Relaxed structures from a DFT study of these cases:
- tricarbonyl(trimethylenemethane)ruthenium adsorbed on a full inhibitor layer of butanethiol (bound by BuSH → C4H9S* + ½ H2; 5.6 per nm²) on bare TiN(100)
- the reaction [C4H9S]* + Ru(tmm)(CO)3 → [C4H9S]Ru(tmm)(CO)2* + CO (Ru(tmm)(CO)3 = tricarbonyl(trimethylenemethane)ruthenium) at a full inhibitor layer of butanethiol (bound by BuSH → C4H9S* + ½ H2; 5.6 per nm²) on bare TiN(100)
- the reaction Ru(tmm)(CO)3 → Ru(tmm)(CO)2* + CO* (Ru(tmm)(CO)3 = tricarbonyl(trimethylenemethane)ruthenium) at a full inhibitor layer of butanethiol (bound by BuSH → C4H9S* + ½ H2; 5.6 per nm²) on bare TiN(100)
- tricarbonyl(trimethylenemethane)ruthenium adsorbed on a full inhibitor layer of butanethiol (bound by BuSH → C4H9S* + ½ H2; 5.6 per nm²), less one molecule per cell, on bare TiN(100)
- the reaction Ru(tmm)(CO)3 → Ru(tmm)(CO)2* + CO* (Ru(tmm)(CO)3 = tricarbonyl(trimethylenemethane)ruthenium) at a full inhibitor layer of butanethiol (bound by BuSH → C4H9S* + ½ H2; 5.6 per nm²), less one molecule per cell, on bare TiN(100)
- the reaction [C4H9S]* + Ru(tmm)(CO)3 → [C4H9S]Ru(tmm)(CO)2* + CO (Ru(tmm)(CO)3 = tricarbonyl(trimethylenemethane)ruthenium) at a full inhibitor layer of butanethiol (bound by BuSH → C4H9S* + ½ H2; 5.6 per nm²), less one molecule per cell, on bare TiN(100)

They can include metastable forms and reference structures, such as a clean host or a free molecule. Learned potentials proposed many of the starting structures, and made any amorphous part.

A slab (C47H96N80O3RuS10Ti80), relaxed in r2SCAN+rVV10 with the first 80 atoms held:
317
Lattice="13.3585 0 0 0 13.3585 0 0 0 32.5" pbc="T T F"
N 0 0 6
N 6.679 0 6
Ti 4.676 0.668 6
Ti 11.355 0.668 6
N 2.672 1.336 6
N 9.351 1.336 6
Ti 0.668 2.004 6
Ti 7.347 2.004 6
N 5.343 2.672 6
N 12.023 2.672 6
Ti 3.34 3.34 6
Ti 10.019 3.34 6
N 1.336 4.008 6
N 8.015 4.008 6
Ti 6.011 4.676 6
Ti 12.691 4.676 6
N 4.008 5.343 6
N 10.687 5.343 6
Ti 2.004 6.011 6
Ti 8.683 6.011 6
N 0 6.679 6
N 6.679 6.679 6
Ti 4.676 7.347 6
Ti 11.355 7.347 6
N 2.672 8.015 6
N 9.351 8.015 6
Ti 0.668 8.683 6
Ti 7.347 8.683 6
N 5.343 9.351 6
N 12.023 9.351 6
Ti 3.34 10.019 6
Ti 10.019 10.019 6
N 1.336 10.687 6
N 8.015 10.687 6
Ti 6.011 11.355 6
Ti 12.691 11.355 6
N 4.008 12.023 6
N 10.687 12.023 6
Ti 2.004 12.691 6
Ti 8.683 12.691 6
Ti 0 0 8.112
Ti 6.679 0 8.112
N 4.676 0.668 8.112
N 11.355 0.668 8.112
Ti 2.672 1.336 8.112
Ti 9.351 1.336 8.112
N 0.668 2.004 8.112
N 7.347 2.004 8.112
Ti 5.343 2.672 8.112
Ti 12.023 2.672 8.112
N 3.34 3.34 8.112
N 10.019 3.34 8.112
Ti 1.336 4.008 8.112
Ti 8.015 4.008 8.112
N 6.011 4.676 8.112
N 12.691 4.676 8.112
Ti 4.008 5.343 8.112
Ti 10.687 5.343 8.112
N 2.004 6.011 8.112
N 8.683 6.011 8.112
Ti 0 6.679 8.112
Ti 6.679 6.679 8.112
N 4.676 7.347 8.112
N 11.355 7.347 8.112
Ti 2.672 8.015 8.112
Ti 9.351 8.015 8.112
N 0.668 8.683 8.112
N 7.347 8.683 8.112
Ti 5.343 9.351 8.112
Ti 12.023 9.351 8.112
N 3.34 10.019 8.112
N 10.019 10.019 8.112
Ti 1.336 10.687 8.112
Ti 8.015 10.687 8.112
N 6.011 11.355 8.112
N 12.691 11.355 8.112
Ti 4.008 12.023 8.112
Ti 10.687 12.023 8.112
N 2.004 12.691 8.112
N 8.683 12.691 8.112
Ti 4.662 0.66 10.236
Ti 11.366 0.673 10.223
Ti 0.654 1.996 10.236
Ti 7.358 2.009 10.224
Ti 3.351 3.345 10.224
Ti 10.005 3.332 10.236
Ti 5.997 4.668 10.236
Ti 12.702 4.681 10.224
Ti 1.99 6.004 10.236
Ti 8.694 6.017 10.223
Ti 11.341 7.34 10.235
Ti 4.687 7.353 10.224
Ti 0.68 8.689 10.224
Ti 7.333 8.676 10.236
Ti 3.326 10.012 10.236
Ti 10.031 10.025 10.223
Ti 12.677 11.347 10.236
Ti 6.023 11.36 10.224
Ti 2.016 12.696 10.224
Ti 8.669 12.684 10.236
N 6.673 0.009 10.266
N 2.665 1.345 10.266
N 9.355 1.325 10.268
N 5.347 2.661 10.269
N 12.016 2.681 10.266
N 1.34 3.997 10.269
N 8.008 4.017 10.266
N 10.691 5.333 10.268
N 4.001 5.352 10.266
N 6.683 6.669 10.268
N 13.352 6.688 10.266
N 2.676 8.004 10.269
N 9.344 8.024 10.265
N 12.027 9.34 10.268
N 5.337 9.36 10.266
N 1.33 10.695 10.266
N 8.019 10.677 10.269
N 4.012 12.012 10.269
N 10.681 12.032 10.266
N 0.004 13.348 10.269
N 4.607 0.636 12.294
N 11.414 0.698 12.256
N 0.598 1.971 12.292
N 7.406 2.034 12.258
N 9.949 3.307 12.292
N 3.399 3.37 12.259
N 5.942 4.643 12.293
N 12.75 4.705 12.258
N 1.935 5.979 12.293
N 8.742 6.042 12.257
N 11.285 7.315 12.292
N 4.734 7.378 12.259
N 0.727 8.713 12.258
N 7.278 8.651 12.294
N 3.272 9.987 12.295
N 10.079 10.05 12.254
N 12.622 11.323 12.294
N 6.07 11.385 12.258
N 2.063 12.721 12.258
N 8.614 12.659 12.294
Ti 6.671 0.023 12.375
Ti 9.365 1.314 12.37
Ti 2.664 1.358 12.374
Ti 5.357 2.65 12.372
Ti 12.014 2.694 12.373
Ti 1.35 3.985 12.371
Ti 8.006 4.03 12.374
Ti 10.7 5.322 12.37
Ti 4 5.365 12.375
Ti 6.693 6.659 12.371
Ti 13.35 6.701 12.374
Ti 2.686 7.993 12.371
Ti 9.343 8.037 12.373
Ti 12.037 9.329 12.37
Ti 5.335 9.373 12.376
Ti 1.328 10.708 12.375
Ti 8.029 10.666 12.37
Ti 4.022 11.999 12.372
Ti 10.679 12.045 12.374
Ti 0.015 13.335 12.37
S 10.278 0.086 14.511
S 6.265 1.424 14.515
S 2.251 2.746 14.512
S 11.599 4.092 14.51
S 7.598 5.434 14.511
S 3.593 6.754 14.515
S 12.943 8.091 14.512
S 8.948 9.437 14.506
S 4.94 10.763 14.518
S 0.926 12.093 14.514
H 0.067 1.922 15.134
H 9.409 3.291 15.147
H 4.084 0.614 15.167
H 5.416 4.633 15.178
H 1.415 5.927 15.154
H 10.757 7.286 15.157
H 6.772 8.628 15.18
H 2.767 9.94 15.182
H 12.103 11.275 15.158
H 8.097 12.633 15.165
C 5.039 0.76 15.684
C 1.015 2.071 15.664
C 10.363 3.429 15.669
C 6.375 4.776 15.688
C 2.367 6.075 15.676
C 11.713 7.424 15.676
C 7.733 8.773 15.686
C 3.724 10.089 15.694
C 13.057 11.42 15.678
C 9.053 12.78 15.681
H 1.372 1.085 15.968
H 10.712 2.439 15.97
H 6.73 3.789 15.993
H 2.728 5.088 15.976
H 12.065 6.433 15.972
H 8.093 7.785 15.986
H 4.087 9.103 15.994
H 0.056 10.432 15.977
H 9.41 11.794 15.985
H 5.395 13.132 15.989
H 8.466 1.294 16.549
H 0.416 3.94 16.531
H 9.773 5.298 16.544
H 4.456 2.636 16.551
H 5.795 6.652 16.556
H 1.78 7.944 16.554
H 11.126 9.289 16.559
H 7.153 10.643 16.561
H 3.147 11.962 16.566
H 12.463 13.286 16.553
C 8.889 0.341 16.881
C 4.873 1.68 16.885
C 0.828 2.983 16.867
C 10.199 4.345 16.873
C 6.225 5.701 16.887
C 2.19 6.983 16.883
C 11.554 8.335 16.883
C 7.589 9.694 16.887
C 3.56 11.004 16.898
C 12.889 12.333 16.882
H 9.879 0.562 17.299
H 5.861 1.896 17.309
H 1.808 3.196 17.309
H 11.189 4.567 17.288
H 7.22 5.927 17.288
H 3.173 7.192 17.322
H 12.545 8.558 17.295
H 8.586 9.923 17.281
H 4.549 11.216 17.324
H 0.519 12.555 17.302
H 2.997 0.858 17.541
H 12.3 2.154 17.483
H 0.301 6.164 17.509
H 1.682 10.185 17.548
H 8.336 3.511 17.551
H 4.368 4.878 17.605
H 9.692 7.5 17.565
H 5.74 8.866 17.615
H 11.021 11.5 17.55
H 7.021 12.87 17.552
C 13.279 2.368 17.927
C 1.285 6.369 17.946
C 3.984 1.075 17.966
C 9.327 3.732 17.963
C 5.369 5.099 17.996
C 10.686 7.718 17.974
C 6.743 9.086 17.999
C 2.667 10.401 17.977
C 12.012 11.718 17.967
C 8.012 13.089 17.968
H 0.332 1.4 18.23
H 1.691 5.397 18.248
H 4.399 0.109 18.272
H 9.751 2.767 18.26
H 5.795 4.135 18.295
H 11.11 6.751 18.265
H 7.174 8.121 18.288
H 3.08 9.436 18.29
H 12.433 10.751 18.263
H 8.432 12.124 18.267
H 11.434 0.215 18.942
H 7.434 1.589 18.939
H 3.407 2.943 18.919
H 12.7 4.228 18.893
H 8.756 5.591 18.934
H 0.722 8.233 18.918
H 2.101 12.277 18.918
H 4.789 6.958 18.969
H 10.12 9.573 18.955
H 6.177 10.94 18.981
C 7.868 0.619 19.197
C 3.831 1.972 19.187
C 13.11 3.249 19.156
C 9.187 4.62 19.191
C 5.255 6.001 19.218
C 1.131 7.252 19.176
C 10.551 8.601 19.207
C 6.64 9.981 19.227
C 2.513 11.302 19.195
C 11.868 12.603 19.198
H 0.71 3.419 19.65
H 6.241 6.219 19.638
H 2.101 7.421 19.65
H 7.631 10.192 19.639
H 8.84 0.808 19.66
H 4.8 2.159 19.661
H 10.16 4.807 19.654
H 11.525 8.784 19.669
H 3.477 11.476 19.678
H 12.84 12.791 19.661
H 7.225 0.154 19.948
H 3.176 1.52 19.934
H 12.435 2.79 19.883
H 8.543 4.158 19.943
H 0.468 6.795 19.915
H 1.846 10.856 19.936
H 11.225 12.136 19.948
H 4.657 5.529 20
H 9.908 8.136 19.959
H 6.042 9.513 20.009
O 2.429 4.506 21.181
O 3.868 8.895 21.222
C 2.507 5.396 21.896
C 3.413 8.114 21.924
C 0.875 7.439 23.022
O 13.146 7.793 22.981
Ru 2.685 6.834 23.141
H 4.838 5.114 23.89
H 5.438 6.851 23.904
C 4.617 6.161 24.056
H 2.643 4.559 24.869
H 4.044 8.628 24.899
C 2.469 5.618 25.012
C 3.588 6.509 24.986
C 3.255 7.899 25.03
H 1.606 5.883 25.609
H 2.409 8.214 25.627

A slab (C47H96N80O3RuS10Ti80), relaxed in r2SCAN+rVV10 with the first 80 atoms held:
317
Lattice="13.3585 0 0 0 13.3585 0 0 0 32.5" pbc="T T F"
N 0 0 6
N 6.679 0 6
Ti 4.676 0.668 6
Ti 11.355 0.668 6
N 2.672 1.336 6
N 9.351 1.336 6
Ti 0.668 2.004 6
Ti 7.347 2.004 6
N 5.343 2.672 6
N 12.023 2.672 6
Ti 3.34 3.34 6
Ti 10.019 3.34 6
N 1.336 4.008 6
N 8.015 4.008 6
Ti 6.011 4.676 6
Ti 12.691 4.676 6
N 4.008 5.343 6
N 10.687 5.343 6
Ti 2.004 6.011 6
Ti 8.683 6.011 6
N 0 6.679 6
N 6.679 6.679 6
Ti 4.676 7.347 6
Ti 11.355 7.347 6
N 2.672 8.015 6
N 9.351 8.015 6
Ti 0.668 8.683 6
Ti 7.347 8.683 6
N 5.343 9.351 6
N 12.023 9.351 6
Ti 3.34 10.019 6
Ti 10.019 10.019 6
N 1.336 10.687 6
N 8.015 10.687 6
Ti 6.011 11.355 6
Ti 12.691 11.355 6
N 4.008 12.023 6
N 10.687 12.023 6
Ti 2.004 12.691 6
Ti 8.683 12.691 6
Ti 0 0 8.112
Ti 6.679 0 8.112
N 4.676 0.668 8.112
N 11.355 0.668 8.112
Ti 2.672 1.336 8.112
Ti 9.351 1.336 8.112
N 0.668 2.004 8.112
N 7.347 2.004 8.112
Ti 5.343 2.672 8.112
Ti 12.023 2.672 8.112
N 3.34 3.34 8.112
N 10.019 3.34 8.112
Ti 1.336 4.008 8.112
Ti 8.015 4.008 8.112
N 6.011 4.676 8.112
N 12.691 4.676 8.112
Ti 4.008 5.343 8.112
Ti 10.687 5.343 8.112
N 2.004 6.011 8.112
N 8.683 6.011 8.112
Ti 0 6.679 8.112
Ti 6.679 6.679 8.112
N 4.676 7.347 8.112
N 11.355 7.347 8.112
Ti 2.672 8.015 8.112
Ti 9.351 8.015 8.112
N 0.668 8.683 8.112
N 7.347 8.683 8.112
Ti 5.343 9.351 8.112
Ti 12.023 9.351 8.112
N 3.34 10.019 8.112
N 10.019 10.019 8.112
Ti 1.336 10.687 8.112
Ti 8.015 10.687 8.112
N 6.011 11.355 8.112
N 12.691 11.355 8.112
Ti 4.008 12.023 8.112
Ti 10.687 12.023 8.112
N 2.004 12.691 8.112
N 8.683 12.691 8.112
Ti 4.662 0.661 10.235
Ti 11.367 0.673 10.224
Ti 0.655 1.997 10.235
Ti 7.359 2.01 10.224
Ti 3.351 3.345 10.224
Ti 10.006 3.332 10.235
Ti 5.998 4.668 10.235
Ti 12.702 4.681 10.224
Ti 1.99 6.004 10.235
Ti 8.694 6.017 10.224
Ti 11.341 7.34 10.235
Ti 4.687 7.352 10.224
Ti 0.68 8.689 10.224
Ti 7.334 8.676 10.235
Ti 3.326 10.012 10.235
Ti 10.031 10.025 10.223
Ti 12.678 11.348 10.235
Ti 6.023 11.361 10.223
Ti 2.015 12.696 10.224
Ti 8.67 12.684 10.235
N 6.673 0.009 10.266
N 2.666 1.344 10.267
N 9.355 1.326 10.269
N 5.347 2.662 10.269
N 12.017 2.68 10.266
N 1.34 3.997 10.269
N 8.009 4.016 10.267
N 10.691 5.333 10.269
N 4.001 5.352 10.267
N 6.683 6.669 10.269
N 13.352 6.688 10.266
N 2.675 8.005 10.269
N 9.345 8.023 10.266
N 12.027 9.341 10.269
N 5.337 9.359 10.266
N 1.33 10.695 10.266
N 8.019 10.677 10.268
N 4.011 12.013 10.269
N 10.681 12.031 10.266
N 0.004 13.348 10.269
N 4.608 0.636 12.293
N 11.414 0.698 12.257
N 0.601 1.972 12.293
N 7.406 2.034 12.257
N 9.951 3.308 12.292
N 3.398 3.37 12.258
N 5.944 4.644 12.293
N 12.749 4.705 12.258
N 1.936 5.98 12.292
N 8.741 6.041 12.258
N 11.286 7.315 12.291
N 4.734 7.377 12.259
N 0.727 8.713 12.258
N 7.279 8.651 12.29
N 3.272 9.987 12.292
N 10.078 10.049 12.257
N 12.623 11.323 12.292
N 6.071 11.386 12.254
N 2.062 12.72 12.259
N 8.616 12.659 12.292
Ti 6.671 0.024 12.375
Ti 9.366 1.313 12.371
Ti 2.663 1.359 12.377
Ti 5.358 2.649 12.372
Ti 12.014 2.694 12.376
Ti 1.35 3.985 12.372
Ti 8.006 4.031 12.376
Ti 10.701 5.32 12.371
Ti 3.998 5.367 12.376
Ti 6.693 6.656 12.372
Ti 13.349 6.702 12.375
Ti 2.686 7.993 12.372
Ti 9.341 8.038 12.375
Ti 12.037 9.328 12.371
Ti 5.335 9.373 12.373
Ti 1.327 10.71 12.376
Ti 8.029 10.665 12.371
Ti 4.022 12.001 12.37
Ti 10.678 12.045 12.376
Ti 0.014 13.335 12.372
S 10.279 0.077 14.514
S 6.271 1.419 14.514
S 2.261 2.752 14.516
S 11.61 4.081 14.514
S 7.6 5.426 14.516
S 3.587 6.762 14.517
S 12.937 8.094 14.512
S 8.93 9.434 14.51
S 4.938 10.768 14.506
S 0.921 12.098 14.519
H 10.751 7.278 15.136
H 4.09 0.61 15.169
H 0.081 1.938 15.17
H 9.429 3.266 15.16
H 5.417 4.619 15.167
H 1.401 5.957 15.162
H 6.742 8.634 15.153
H 2.758 9.956 15.158
H 12.097 11.289 15.172
H 8.099 12.623 15.168
C 5.047 0.751 15.683
C 1.037 2.082 15.685
C 10.384 3.409 15.678
C 6.372 4.762 15.684
C 2.355 6.1 15.682
C 11.701 7.421 15.664
C 7.697 8.77 15.672
C 3.715 10.099 15.673
C 13.055 11.425 15.686
C 9.056 12.765 15.683
H 1.395 1.094 15.984
H 10.741 2.42 15.976
H 6.727 3.774 15.986
H 2.707 5.112 15.987
H 12.054 6.432 15.964
H 8.046 7.78 15.971
H 4.071 9.111 15.974
H 0.05 10.434 15.978
H 9.412 11.776 15.981
H 5.403 13.121 15.981
H 1.781 7.979 16.546
H 11.11 9.289 16.542
H 7.12 10.642 16.548
H 3.145 11.975 16.541
H 8.483 1.278 16.562
H 4.465 2.62 16.564
H 0.456 3.952 16.564
H 9.798 5.276 16.556
H 5.795 6.637 16.554
H 12.477 13.29 16.577
C 8.895 0.319 16.89
C 4.888 1.664 16.89
C 0.874 2.995 16.891
C 10.219 4.321 16.884
C 6.208 5.679 16.887
C 2.188 7.02 16.883
C 11.52 8.329 16.871
C 7.539 9.685 16.877
C 3.556 11.017 16.874
C 12.899 12.332 16.898
H 9.885 0.527 17.314
H 5.879 1.882 17.307
H 1.864 3.209 17.313
H 11.208 4.538 17.305
H 7.197 5.891 17.312
H 3.175 7.227 17.313
H 12.502 8.537 17.312
H 8.531 9.901 17.292
H 4.545 11.226 17.298
H 0.533 12.548 17.311
H 8.346 3.497 17.547
H 4.327 4.87 17.543
H 0.297 6.225 17.533
H 9.632 7.507 17.49
H 1.673 10.213 17.53
H 7.013 12.869 17.545
H 3.02 0.836 17.559
H 12.357 2.175 17.551
H 5.668 8.869 17.555
H 11.031 11.508 17.575
C 10.615 7.711 17.93
C 4.012 1.049 17.975
C 13.349 2.383 17.971
C 9.337 3.708 17.966
C 5.317 5.076 17.967
C 1.288 6.423 17.959
C 6.663 9.078 17.966
C 2.663 10.418 17.953
C 12.026 11.717 17.986
C 8.005 13.069 17.967
H 11.021 6.737 18.223
H 4.431 0.08 18.267
H 0.402 1.411 18.264
H 9.752 2.738 18.26
H 5.724 4.104 18.266
H 1.687 5.449 18.261
H 7.077 8.108 18.26
H 3.068 9.448 18.26
H 12.441 10.747 18.279
H 8.41 12.094 18.259
H 8.771 5.564 18.945
H 4.764 6.944 18.938
H 0.75 8.296 18.929
H 10.058 9.567 18.916
H 6.114 10.942 18.942
H 2.138 12.301 18.907
H 11.478 0.221 18.965
H 7.46 1.571 18.951
H 3.443 2.903 18.958
H 12.795 4.243 18.951
C 7.869 0.589 19.203
C 3.874 1.93 19.21
C 13.211 3.264 19.205
C 9.197 4.591 19.199
C 5.176 5.965 19.196
C 1.153 7.313 19.189
C 10.46 8.582 19.168
C 6.534 9.965 19.197
C 2.524 11.314 19.174
C 11.896 12.601 19.219
H 8.841 0.752 19.677
H 4.848 2.114 19.67
H 0.825 3.434 19.676
H 10.17 4.77 19.664
H 6.146 6.135 19.67
H 2.126 7.47 19.661
H 11.423 8.739 19.658
H 7.511 10.14 19.656
H 3.491 11.463 19.665
H 12.872 12.772 19.683
H 7.209 0.132 19.944
H 12.555 2.805 19.949
H 8.549 4.126 19.947
H 4.516 5.513 19.939
H 0.487 6.866 19.931
H 9.785 8.123 19.895
H 5.888 9.507 19.947
H 1.841 10.877 19.904
H 3.234 1.462 19.961
H 11.248 12.141 19.969
O 3.829 8.618 21.429
O 12.789 10.009 21.429
C 3.105 9.228 22.072
C 0.374 10.085 22.072
O 2.773 13.001 22.277
C 2.453 11.952 22.604
Ru 1.913 10.215 23.197
H 2.094 7.73 24.597
H 0.34 8.278 24.587
C 1.387 8.551 24.605
H 13.14 10.636 25.05
H 3.89 9.353 25.072
C 3.144 10.138 25.069
C 0.842 10.857 25.057
C 1.768 9.781 25.227
H 3.473 11.109 25.417
H 1.12 11.844 25.404

A slab (C43H87N80O3RuS9Ti80), relaxed in r2SCAN+rVV10 with the first 80 atoms held:
303
Lattice="13.3585 0 0 0 13.3585 0 0 0 32.5" pbc="T T F"
N 0 0 6
N 6.679 0 6
Ti 4.676 0.668 6
Ti 11.355 0.668 6
N 2.672 1.336 6
N 9.351 1.336 6
Ti 0.668 2.004 6
Ti 7.347 2.004 6
N 5.343 2.672 6
N 12.023 2.672 6
Ti 3.34 3.34 6
Ti 10.019 3.34 6
N 1.336 4.008 6
N 8.015 4.008 6
Ti 6.011 4.676 6
Ti 12.691 4.676 6
N 4.008 5.343 6
N 10.687 5.343 6
Ti 2.004 6.011 6
Ti 8.683 6.011 6
N 0 6.679 6
N 6.679 6.679 6
Ti 4.676 7.347 6
Ti 11.355 7.347 6
N 2.672 8.015 6
N 9.351 8.015 6
Ti 0.668 8.683 6
Ti 7.347 8.683 6
N 5.343 9.351 6
N 12.023 9.351 6
Ti 3.34 10.019 6
Ti 10.019 10.019 6
N 1.336 10.687 6
N 8.015 10.687 6
Ti 6.011 11.355 6
Ti 12.691 11.355 6
N 4.008 12.023 6
N 10.687 12.023 6
Ti 2.004 12.691 6
Ti 8.683 12.691 6
Ti 0 0 8.112
Ti 6.679 0 8.112
N 4.676 0.668 8.112
N 11.355 0.668 8.112
Ti 2.672 1.336 8.112
Ti 9.351 1.336 8.112
N 0.668 2.004 8.112
N 7.347 2.004 8.112
Ti 5.343 2.672 8.112
Ti 12.023 2.672 8.112
N 3.34 3.34 8.112
N 10.019 3.34 8.112
Ti 1.336 4.008 8.112
Ti 8.015 4.008 8.112
N 6.011 4.676 8.112
N 12.691 4.676 8.112
Ti 4.008 5.343 8.112
Ti 10.687 5.343 8.112
N 2.004 6.011 8.112
N 8.683 6.011 8.112
Ti 0 6.679 8.112
Ti 6.679 6.679 8.112
N 4.676 7.347 8.112
N 11.355 7.347 8.112
Ti 2.672 8.015 8.112
Ti 9.351 8.015 8.112
N 0.668 8.683 8.112
N 7.347 8.683 8.112
Ti 5.343 9.351 8.112
Ti 12.023 9.351 8.112
N 3.34 10.019 8.112
N 10.019 10.019 8.112
Ti 1.336 10.687 8.112
Ti 8.015 10.687 8.112
N 6.011 11.355 8.112
N 12.691 11.355 8.112
Ti 4.008 12.023 8.112
Ti 10.687 12.023 8.112
N 2.004 12.691 8.112
N 8.683 12.691 8.112
Ti 4.694 0.655 10.213
Ti 11.374 0.672 10.218
N 2.678 1.337 10.233
Ti 0.652 1.997 10.21
Ti 7.364 2.023 10.241
Ti 10.023 3.321 10.247
Ti 5.996 4.661 10.245
Ti 12.7 4.686 10.222
N 10.681 5.347 10.239
Ti 1.981 6.005 10.241
Ti 8.664 6.025 10.211
Ti 4.682 7.335 10.24
Ti 11.338 7.373 10.222
Ti 0.678 8.689 10.223
Ti 7.329 8.678 10.237
Ti 3.332 10 10.232
Ti 10.024 10.033 10.222
Ti 12.676 11.344 10.232
Ti 6.027 11.356 10.222
Ti 2.019 12.666 10.203
Ti 8.674 12.699 10.245
N 6.686 0.013 10.267
N 9.362 1.331 10.278
N 5.343 2.665 10.273
N 12.026 2.681 10.26
Ti 3.339 3.361 10.255
N 1.329 4.001 10.274
N 8.016 4.016 10.276
N 3.993 5.346 10.281
N 6.672 6.668 10.274
N 13.344 6.693 10.265
N 2.674 7.998 10.273
N 9.337 8.033 10.262
N 5.335 9.353 10.269
N 12.025 9.35 10.264
N 1.33 10.686 10.263
N 8.02 10.683 10.269
N 4.02 12.003 10.257
N 10.683 12.037 10.268
N 0.013 13.341 10.261
N 4.624 0.62 12.246
N 11.445 0.694 12.247
Ti 2.692 1.335 12.212
N 0.712 1.936 12.245
Ti 10.679 5.349 12.221
N 8.725 6.056 12.242
N 2.079 12.698 12.223
N 7.422 2.039 12.297
N 5.941 4.64 12.311
N 12.651 4.746 12.284
N 1.908 5.981 12.3
N 11.277 7.342 12.282
N 4.726 7.372 12.274
N 0.719 8.71 12.263
N 7.276 8.652 12.296
N 3.273 9.979 12.293
N 10.075 10.058 12.257
N 12.63 11.329 12.298
N 6.072 11.385 12.256
N 8.619 12.666 12.299
Ti 6.669 0.038 12.368
Ti 9.389 1.337 12.387
Ti 5.349 2.664 12.385
Ti 12.061 2.666 12.372
N 3.325 3.328 12.442
N 10.037 3.347 12.422
Ti 1.275 4.001 12.366
Ti 8.026 4.025 12.392
Ti 3.972 5.334 12.4
Ti 6.692 6.645 12.379
Ti 13.325 6.724 12.367
Ti 2.685 7.982 12.371
Ti 9.329 8.059 12.367
Ti 12.032 9.339 12.375
Ti 5.337 9.366 12.378
Ti 1.332 10.706 12.37
Ti 8.025 10.682 12.375
Ti 4.031 11.979 12.356
Ti 10.683 12.054 12.377
Ti 0.036 13.317 12.366
S 10.288 0.124 14.496
S 6.063 1.454 14.527
S 13.299 3.015 14.529
S 7.674 5.405 14.547
S 3.595 6.702 14.536
S 12.926 8.169 14.548
S 8.92 9.489 14.516
S 4.928 10.783 14.514
S 0.977 12.163 14.488
H 3.933 0.345 14.7
H 12.015 5.006 14.903
H 1.392 5.926 15.15
H 10.376 3.222 15.215
H 5.526 4.563 15.236
H 10.721 7.444 15.249
H 6.738 8.688 15.186
H 2.752 9.956 15.171
H 12.147 11.465 15.23
H 8.079 12.747 15.169
H 3.537 2.786 15.293
C 4.573 0.897 15.403
C 12.284 4.145 15.527
C 6.484 4.714 15.743
C 2.347 6.024 15.678
C 7.694 8.844 15.698
C 3.706 10.113 15.686
C 13.116 11.615 15.718
C 9.034 12.913 15.679
C 11.679 7.606 15.755
H 1.845 1.135 15.95
C 3.796 2.032 16.05
H 6.855 3.728 16.036
H 2.675 5.021 15.965
H 8.053 7.862 16.019
H 4.071 9.13 15.994
C 11.04 3.441 16.057
H 12.019 6.645 16.142
H 0.092 10.643 16.087
H 9.37 11.947 16.063
H 4.891 0.171 16.154
H 12.912 4.515 16.342
H 12.672 0.232 16.434
H 8.478 1.504 16.386
H 11.335 2.469 16.467
H 11.114 9.528 16.54
H 7.108 10.733 16.536
H 3.074 11.971 16.547
H 5.935 6.589 16.634
H 1.854 7.906 16.574
C 2.523 1.52 16.717
C 8.891 0.575 16.798
H 4.434 2.535 16.784
H 10.087 5.248 16.764
C 13.013 12.633 16.845
H 1.51 3.415 16.893
C 2.203 6.921 16.9
C 11.526 8.584 16.91
C 7.532 9.785 16.883
C 3.534 11.037 16.883
C 6.314 5.614 16.957
C 10.282 4.231 17.124
H 9.886 0.82 17.187
H 9.296 3.77 17.253
H 3.193 7.071 17.349
H 12.518 8.808 17.321
H 8.521 10.014 17.298
H 4.521 11.298 17.284
H 0.653 12.81 17.26
H 2.775 0.67 17.358
H 7.295 5.789 17.418
C 1.818 2.587 17.533
H 4.377 4.878 17.537
H 0.255 6.256 17.512
H 9.646 7.807 17.616
H 5.66 8.979 17.576
H 1.694 10.181 17.597
H 11.08 12.005 17.553
H 7.014 13.215 17.574
C 8.02 0.084 17.945
H 0.918 2.198 18.019
C 5.364 5.018 17.993
C 1.253 6.36 17.953
C 10.642 8.022 18.019
C 6.654 9.198 17.984
C 2.69 10.416 17.991
C 12.082 12.181 17.962
H 1.572 5.353 18.238
H 2.478 2.99 18.306
H 5.713 4.016 18.276
H 11.051 7.061 18.349
H 7.069 8.235 18.302
H 3.129 9.457 18.288
H 8.428 12.501 18.33
H 11.982 4.732 18.402
H 12.425 11.216 18.353
C 10.996 4.263 18.469
H 11.677 0.811 18.725
H 7.471 2.033 18.725
O 4.78 0.735 18.826
H 11.145 3.248 18.849
H 0.823 8.242 18.949
H 10.139 9.936 18.916
H 6.12 11.095 18.901
H 2.12 12.283 18.948
H 4.885 6.889 18.985
C 7.943 1.108 19.07
C 12.01 13.196 19.095
H 10.421 4.816 19.215
C 5.237 5.885 19.239
C 1.165 7.234 19.197
C 10.529 8.959 19.214
C 6.527 10.121 19.189
C 2.561 11.317 19.212
H 8.943 1.36 19.434
H 7.503 10.298 19.648
H 12.992 13.338 19.554
H 6.204 5.996 19.738
H 2.142 7.326 19.679
H 11.508 9.125 19.673
H 3.541 11.514 19.655
C 4.401 1.141 19.827
H 7.362 0.731 19.914
H 0.473 6.813 19.929
H 11.318 12.88 19.879
H 4.534 5.456 19.955
H 9.865 8.553 19.98
H 5.87 9.696 19.951
H 1.931 10.866 19.981
O 2.129 4.146 20.787
C 2.774 3.235 21.037
H 6.582 2.679 21.353
Ru 3.881 1.765 21.557
C 2.464 0.51 21.835
C 5.743 2.946 21.984
O 1.638 13.107 22.048
H 6.3 0.332 22.085
H 5.567 4.006 22.121
C 5.464 0.654 22.692
C 5.337 2.041 23.015
H 5.067 13.278 23.382
C 4.128 2.395 23.693
H 3.916 3.442 23.869
H 3.707 1.697 24.405
